Relaxed surfaces of SrRu2B2 (Fddd)

Miller indices refer to the conventional cell with roughly a = 6.5 Å, b = 9.5 Å, c = 10.1 Å. A slab's termination, or an adsorbate's site, needn't be the most stable one. Unless it was free, the lattice is the bulk crystal's, which may come from another functional.

A (111) slab (12 B, 12 Ru and 6 Sr atoms), relaxed in r2SCAN:
30
Lattice="5.7024 0 0 -1.7459 5.7034 0 0 0 28.229" pbc="T T F"
Sr 4.264 1.003 7.688
Ru 1.369 2.054 8.331
B 2.795 3.485 8.359
B 1.873 0.326 9.263
Ru -1.315 4.419 9.253
Ru 1.507 4.498 9.56
B 0.03 2.897 9.672
Ru 0.41 1.07 10.694
B 3.068 5.184 10.771
Sr 3.247 2.149 11.178
Sr 0.308 4.381 12.383
B 0.552 1.333 12.766
Ru 3.146 5.435 12.888
B 3.437 3.617 13.87
Ru 2.07 1.99 14.051
Ru 4.913 2.15 14.178
B 3.546 0.523 14.359
Ru 2.091 4.408 15.341
B 0.729 2.806 15.463
Sr -0.773 5.462 15.846
Sr 3.737 1.991 17.051
Ru 0.871 3.07 17.535
B 2.169 4.659 17.458
B 1.251 1.243 18.557
Ru 3.73 5.345 18.669
B -0.592 3.814 18.966
Ru 0.85 5.424 18.976
B 4.189 0.654 19.87
Ru -0.088 2.086 19.898
Sr 2.719 3.137 20.541

A (101) slab (16 B, 16 Ru and 8 Sr atoms), relaxed in r2SCAN:
40
Lattice="5.9646 0 0 0 9.4999 0 0 0 24.878" pbc="T T F"
Ru 4.609 0.926 7.687
Ru 1.626 8.574 7.687
B 2.776 0.563 8.509
Sr 2.69 3.434 8.456
Sr 5.673 6.066 8.456
B 5.758 8.937 8.509
B 5.435 2.498 8.634
B 2.452 7.002 8.634
Ru 0.889 1.16 9.243
Ru 3.871 8.34 9.243
Ru 5.902 3.615 10.292
Ru 2.92 5.884 10.292
Sr 4.11 1.232 11.115
B 1.157 2.038 11.097
B 4.08 4.215 11.065
B 1.097 5.285 11.065
B 4.139 7.462 11.097
Sr 1.128 8.268 11.115
Ru 2.241 3.608 11.848
Ru 5.223 5.892 11.848
Ru 1.343 1.142 13.03
Ru 4.325 8.358 13.03
B 5.468 0.535 13.813
B 2.427 2.712 13.781
Sr 5.438 3.518 13.763
Sr 2.456 5.982 13.763
B 5.409 6.788 13.781
B 2.486 8.965 13.813
Ru 3.646 1.134 14.586
Ru 0.664 8.365 14.586
Ru 2.695 3.59 15.635
Ru 5.677 5.91 15.635
B 4.113 2.252 16.244
B 1.131 7.248 16.244
Sr 0.893 1.316 16.422
B 0.807 4.187 16.369
B 3.79 5.313 16.369
Sr 3.875 8.183 16.422
Ru 4.939 3.824 17.191
Ru 1.957 5.675 17.191

A (110) slab (16 B, 16 Ru and 8 Sr atoms), relaxed in r2SCAN:
40
Lattice="5.7024 0 0 0 10.1234 0 0 0 25.0861" pbc="T T F"
B 1.649 1.316 8.062
B 4.501 8.808 8.062
Sr 3.177 3.693 8.39
Sr 0.326 6.43 8.39
Ru 3.222 0.136 8.635
Ru 0.371 9.987 8.635
Ru 0.248 2.609 8.722
Ru 3.099 7.515 8.722
B 4.679 1.216 9.605
B 1.828 8.907 9.605
B 0.724 3.765 10.305
B 3.576 6.358 10.305
Ru 2.212 4.974 11.11
Ru 5.064 5.149 11.11
Sr 2.097 1.267 11.261
Ru 4.969 2.426 11.29
Ru 2.118 7.698 11.29
Sr 4.948 8.856 11.261
B 3.663 3.843 12.089
B 0.811 6.28 12.089
B 5.067 1.219 12.997
B 2.216 8.905 12.997
Ru 3.76 2.636 13.796
Sr 0.93 3.794 13.825
Sr 3.781 6.329 13.825
Ru 0.909 7.487 13.796
Ru 0.815 0.088 13.976
Ru 3.666 10.036 13.976
B 2.303 1.297 14.781
B 5.154 8.827 14.781
B 4.05 3.846 15.481
B 1.199 6.278 15.481
Ru 2.779 2.453 16.364
Ru 5.63 7.67 16.364
Ru 5.508 4.926 16.451
Ru 2.656 5.198 16.451
Sr 5.552 1.369 16.696
Sr 2.701 8.755 16.696
B 1.378 3.746 17.024
B 4.229 6.377 17.024

A (100) slab (16 B, 16 Ru and 8 Sr atoms), relaxed in r2SCAN:
40
Lattice="6.9414 0 0 -0.4407 6.9274 0 0 0 26.4435" pbc="T T F"
Sr 1.515 3.464 7.638
Ru 4.298 1.066 7.69
Ru 5.673 5.861 7.69
B 6.249 0.922 8.1
B 3.723 6.005 8.1
B 3.825 2.219 9.284
Ru 6.011 2.581 9.276
Ru 3.961 4.346 9.276
B 6.146 4.709 9.284
Sr 1.735 0 9.362
Sr 5.206 0 10.818
Ru 2.503 2.53 10.848
Ru 0.527 4.397 10.848
B 0.387 2.264 10.853
B 2.643 4.663 10.853
Ru 0.745 0.944 12.442
B 2.857 1.175 12.408
Sr 4.986 3.464 12.424
B 0.173 5.752 12.408
Ru 2.285 5.984 12.442
Ru 4.216 0.944 14.001
B 6.328 1.175 14.035
Sr 1.515 3.464 14.019
B 3.644 5.752 14.035
Ru 5.756 5.984 14.001
Sr 1.735 0 15.625
B 3.857 2.264 15.591
Ru 5.974 2.53 15.596
Ru 3.998 4.397 15.596
B 6.114 4.663 15.591
Sr 5.206 0 17.081
B 0.354 2.219 17.16
Ru 2.54 2.581 17.168
Ru 0.49 4.346 17.168
B 2.676 4.709 17.16
B 2.778 0.922 18.344
B 0.252 6.005 18.344
Ru 0.828 1.066 18.754
Sr 4.986 3.464 18.806
Ru 2.202 5.861 18.754
